Relaxed crystal structures

Ni3Ir13 (Amm2), relaxed in r2SCAN:
{"group": "Amm2", "cell": {"a": 5.424, "b": 8.639, "c": 9.353}, "sites": [["Ni", "2a", 0, 0, 0], ["Ni", "4c", 0.2495, 0, 0.2487], ["Ir", "2a", 0, 0, 0.4986], ["Ir", "2b", 0.5, 0, 0.4992], ["Ir", "2b", 0.5, 0, 0.9976], ["Ir", "4c", 0.2501, 0, 0.7494], ["Ir", "4d", 0, 0.247, 0.3311], ["Ir", "4e", 0.5, 0.2463, 0.3314], ["Ir", "8f", 0.2479, 0.2461, 0.0828]]}

Ni3Rh13 (Amm2), relaxed in r2SCAN:
{"group": "Amm2", "cell": {"a": 5.364, "b": 8.607, "c": 9.276}, "sites": [["Ni", "2a", 0, 0, 0], ["Ni", "4c", 0.2459, 0, 0.2453], ["Rh", "2a", 0, 0, 0.4948], ["Rh", "2b", 0.5, 0, 0.493], ["Rh", "2b", 0.5, 0, 1.0006], ["Rh", "4c", 0.2501, 0, 0.751], ["Rh", "4d", 0, 0.2468, 0.3317], ["Rh", "4e", 0.5, 0.2449, 0.3291], ["Rh", "8f", 0.2475, 0.2461, 0.0818]]}

Co13Pt3 (Amm2), relaxed in r2SCAN:
{"group": "Amm2", "cell": {"a": 5.179, "b": 8.221, "c": 8.811}, "sites": [["Pt", "2a", 0, 0, 0], ["Pt", "4c", 0.2526, 0, 0.2651], ["Co", "2a", 0, 0, 0.5194], ["Co", "2b", 0.5, 0, 0.5161], ["Co", "2b", 0.5, 0, 1.0018], ["Co", "4c", 0.2536, 0, 0.7529], ["Co", "4d", 0, 0.2555, 0.3352], ["Co", "4e", 0.5, 0.2622, 0.3415], ["Co", "8f", 0.2538, 0.2578, 0.0872]]}

Co13Pd3 (Amm2), relaxed in r2SCAN:
{"group": "Amm2", "cell": {"a": 5.139, "b": 8.241, "c": 8.764}, "sites": [["Pd", "2a", 0, 0, 0], ["Pd", "4c", 0.2527, 0, 0.2624], ["Co", "2a", 0, 0, 0.5183], ["Co", "2b", 0.5, 0, 0.5144], ["Co", "2b", 0.5, 0, 0.9983], ["Co", "4c", 0.2524, 0, 0.751], ["Co", "4d", 0, 0.2558, 0.3325], ["Co", "4e", 0.5, 0.2631, 0.3391], ["Co", "8f", 0.2533, 0.2583, 0.0844]]}

Co13Cu3 (Amm2), relaxed in r2SCAN:
{"group": "Amm2", "cell": {"a": 4.996, "b": 8.131, "c": 8.545}, "sites": [["Cu", "2a", 0, 0, 0], ["Cu", "4c", 0.2507, 0, 0.2486], ["Co", "2a", 0, 0, 0.5012], ["Co", "2b", 0.5, 0, 0.5037], ["Co", "2b", 0.5, 0, 0.9951], ["Co", "4c", 0.2486, 0, 0.7487], ["Co", "4d", 0, 0.2522, 0.3279], ["Co", "4e", 0.5, 0.2527, 0.3267], ["Co", "8f", 0.2503, 0.2532, 0.0776]]}
